Relaxed surfaces of Y4O4S3 (Amm2)

Miller indices refer to the conventional cell with roughly a = 8.0 Å, b = 3.8 Å, c = 12.1 Å. A slab's termination, or an adsorbate's site, needn't be the most stable one. Unless it was free, the lattice is the bulk crystal's, which may come from another functional.

A (101) slab (16 O, 12 S and 16 Y atoms), relaxed in r2SCAN+rVV10 with the first 18 atoms held:
44
Lattice="3.7652 0 0 0 14.5119 0 0 0 28.1194" pbc="T T F"
Y 0 5.812 11.732
Y 1.883 12.937 11.925
S 0 0.675 12.151
Y 0 9.996 12.249
Y 1.883 2.92 12.371
O 1.883 10.919 12.873
O 0 3.947 13.065
S 1.883 6.859 13.736
S 0 13.153 14.383
O 1.883 2.434 14.546
O 0 9.737 14.476
Y 1.883 10.792 15.099
Y 0 3.405 15.292
S 1.883 5.655 15.517
Y 1.883 0.464 15.616
Y 0 7.9 15.738
O 0 1.387 16.24
O 1.883 8.927 16.432
O 0 14.158 7.805
S 0 3.103 7.917
O 1.883 7.087 7.894
Y 1.883 0.598 8.388
S 1.883 10.284 8.516
Y 0 8.03 8.573
Y 1.883 5.129 8.88
Y 0 12.295 9.013
O 0 6.015 9.541
O 1.883 13.382 9.73
S 0 2.165 9.928
O 1.883 4.773 11.13
S 1.883 8.107 11.238
O 0 11.955 11.232
S 0 12.205 16.608
O 1.883 0.224 17.839
S 1.883 3.956 17.779
O 0 7.496 17.969
Y 0 1.151 18.509
Y 1.883 8.576 18.612
Y 1.883 12.819 18.988
Y 0 5.732 19.207
S 0 10.608 19.207
O 0 13.802 19.613
S 1.883 3.052 19.731
O 1.883 6.632 19.804

A (100) slab (16 O, 12 S and 16 Y atoms), relaxed in r2SCAN+rVV10 with the first 18 atoms held:
44
Lattice="3.7652 0 0 0 12.0221 0 0 0 31.5557" pbc="T T F"
S 0 4.289 12.789
S 1.883 10.3 12.789
O 0 1.077 13.788
O 1.883 7.088 13.788
Y 1.883 2.299 13.863
Y 0 8.31 13.863
Y 0 0.044 15.778
O 1.883 1.159 15.778
S 0 3.855 15.778
Y 1.883 6.055 15.778
O 0 7.17 15.778
S 1.883 9.866 15.778
Y 1.883 2.299 17.693
Y 0 8.31 17.693
O 0 1.077 17.767
O 1.883 7.088 17.767
S 0 4.289 18.767
S 1.883 10.3 18.767
S 0 4.03 7.819
Y 1.883 6.119 7.842
O 0 7.298 7.756
Y 1.883 2.381 9.522
O 0 1.264 9.613
Y 0 8.27 9.742
O 1.883 7.129 9.756
S 0 4.344 10.605
S 1.883 10.363 10.595
Y 0 0.374 11.611
O 1.883 1.579 11.691
Y 1.883 6.186 11.796
O 0 7.463 11.775
Y 0 0.175 19.76
O 1.883 1.451 19.781
Y 1.883 6.385 19.945
O 0 7.59 19.865
S 0 4.352 20.961
S 1.883 10.355 20.951
O 0 1.118 21.8
Y 1.883 2.259 21.814
O 1.883 7.275 21.943
Y 0 8.392 22.033
Y 0 0.108 23.714
S 1.883 10.041 23.736
O 1.883 1.287 23.799

A (101) slab (32 O, 24 S and 32 Y atoms), relaxed in r2SCAN+rVV10 with the first 34 atoms held:
88
Lattice="7.5305 0 0 0 14.5119 0 0 0 28.7668" pbc="T T F"
Y 1.883 10.792 12.379
Y 5.648 10.792 12.379
Y 0 3.405 12.573
Y 3.765 3.405 12.573
S 1.883 5.655 12.798
S 5.648 5.655 12.798
Y 1.883 0.464 12.896
Y 5.648 0.464 12.896
Y 0 7.9 13.018
Y 3.765 7.9 13.018
O 0 1.387 13.521
O 3.765 1.387 13.521
O 1.883 8.927 13.712
O 5.648 8.927 13.712
S 0 11.839 14.383
S 3.765 11.839 14.383
S 1.883 3.621 15.031
S 5.648 3.621 15.031
O 1.883 0.205 15.123
O 5.648 0.205 15.123
O 0 7.414 15.193
O 3.765 7.414 15.193
Y 0 1.259 15.746
Y 3.765 1.259 15.746
Y 1.883 8.385 15.94
Y 5.648 8.385 15.94
S 0 10.635 16.165
S 3.765 10.635 16.165
Y 0 5.444 16.263
Y 3.765 5.444 16.263
Y 1.883 12.88 16.385
Y 5.648 12.88 16.385
O 1.883 6.367 16.887
O 5.648 6.367 16.887
S 0 1.619 7.86
O 1.898 4.674 8.467
O 5.632 4.674 8.467
O 0 12.046 8.536
O 3.765 11.972 8.516
S 1.872 8.076 8.552
S 5.658 8.076 8.552
Y 0 5.57 9.024
Y 3.765 5.605 9.048
S 3.765 0.7 9.17
Y 1.918 12.925 9.206
Y 5.612 12.925 9.206
Y 3.765 10.026 9.54
Y 0 10.073 9.531
Y 1.885 2.788 9.637
Y 5.646 2.788 9.637
S 0 0.552 9.69
O 1.889 10.954 10.186
O 5.642 10.954 10.186
O 3.765 3.848 10.364
O 0 3.851 10.386
S 1.873 7.163 10.582
S 5.657 7.163 10.582
O 0 9.756 11.783
O 3.765 9.751 11.789
O 1.89 2.431 11.889
O 5.64 2.431 11.889
S 0 13.061 11.901
S 3.765 13.072 11.883
O 0 13.932 17.071
O 3.765 13.927 17.071
S 1.885 2.691 17.255
S 5.645 2.691 17.255
S 3.765 8.912 18.411
O 0 5.214 18.49
O 3.765 5.251 18.487
O 1.879 12.514 18.6
O 5.652 12.514 18.6
S 0 8.524 18.996
Y 1.875 6.194 19.118
Y 5.656 6.194 19.118
Y 0 13.597 19.254
Y 3.765 13.58 19.255
Y 0 3.33 19.655
Y 3.765 3.349 19.658
Y 1.87 10.715 19.77
Y 5.66 10.715 19.77
S 1.887 1.111 19.863
S 5.644 1.111 19.863
O 1.879 4.335 20.269
O 5.651 4.335 20.269
S 3.765 8.063 20.388
O 0 11.615 20.402
O 3.765 11.596 20.391

A (013) slab (16 O, 12 S and 16 Y atoms), relaxed in r2SCAN+rVV10 with the first 22 atoms held:
44
Lattice="8.1279 0 0 0 8.2481 0 0 0 24.8482" pbc="T T F"
O 0 5.601 10.394
O 4.064 5.352 10.628
S 0 2.347 10.868
Y 0 7.703 11.003
S 2.989 2.031 11.166
S 5.139 2.031 11.166
Y 1.915 4.77 11.175
Y 6.213 4.77 11.175
Y 4.064 7.544 11.152
O 1.99 6.95 11.71
O 6.138 6.95 11.71
O 0 8.179 13.138
O 4.064 7.93 13.372
S 0 4.925 13.612
Y 0 2.033 13.747
Y 4.064 1.874 13.896
S 2.989 4.609 13.91
S 5.139 4.609 13.91
Y 1.915 7.348 13.919
Y 6.213 7.348 13.919
O 1.99 1.28 14.454
O 6.138 1.28 14.454
O 0 3.062 7.591
O 4.064 2.814 7.929
Y 0 5.145 8.306
S 0 8.138 8.263
Y 1.888 2.177 8.415
Y 6.24 2.177 8.415
S 2.995 7.665 8.388
S 5.133 7.665 8.388
Y 4.064 4.953 8.483
O 1.976 4.374 8.965
O 6.152 4.374 8.965
O 0 2.485 15.927
O 4.064 2.261 16.118
S 0 7.513 16.328
Y 0 4.595 16.52
Y 1.942 1.649 16.572
Y 6.186 1.649 16.572
Y 4.064 4.477 16.588
S 2.995 7.199 16.725
S 5.132 7.199 16.725
O 1.987 3.822 17.189
O 6.141 3.822 17.189

A (001) slab (8 O, 6 S and 8 Y atoms), relaxed in r2SCAN+rVV10 with the first 7 atoms held:
22
Lattice="3.7652 0 0 0 8.1279 0 0 0 26.8879" pbc="T T F"
Y 0 1.915 11.671
Y 0 6.213 11.671
S 1.883 0 13.227
S 1.883 2.989 13.661
S 1.883 5.139 13.661
Y 0 0 15.427
Y 0 4.064 15.645
S 0 7.096 7.481
S 0 4.999 7.768
Y 1.883 8.011 9.392
Y 1.883 4.138 9.644
O 1.883 2.002 10.304
O 1.883 6.13 10.528
O 0 0.002 10.566
O 0 4.049 10.951
O 1.883 0 16.433
O 0 2.001 16.478
O 0 6.126 16.48
O 1.883 4.063 17.058
Y 1.883 1.775 17.68
Y 1.883 6.352 17.68
S 0 0 19.011
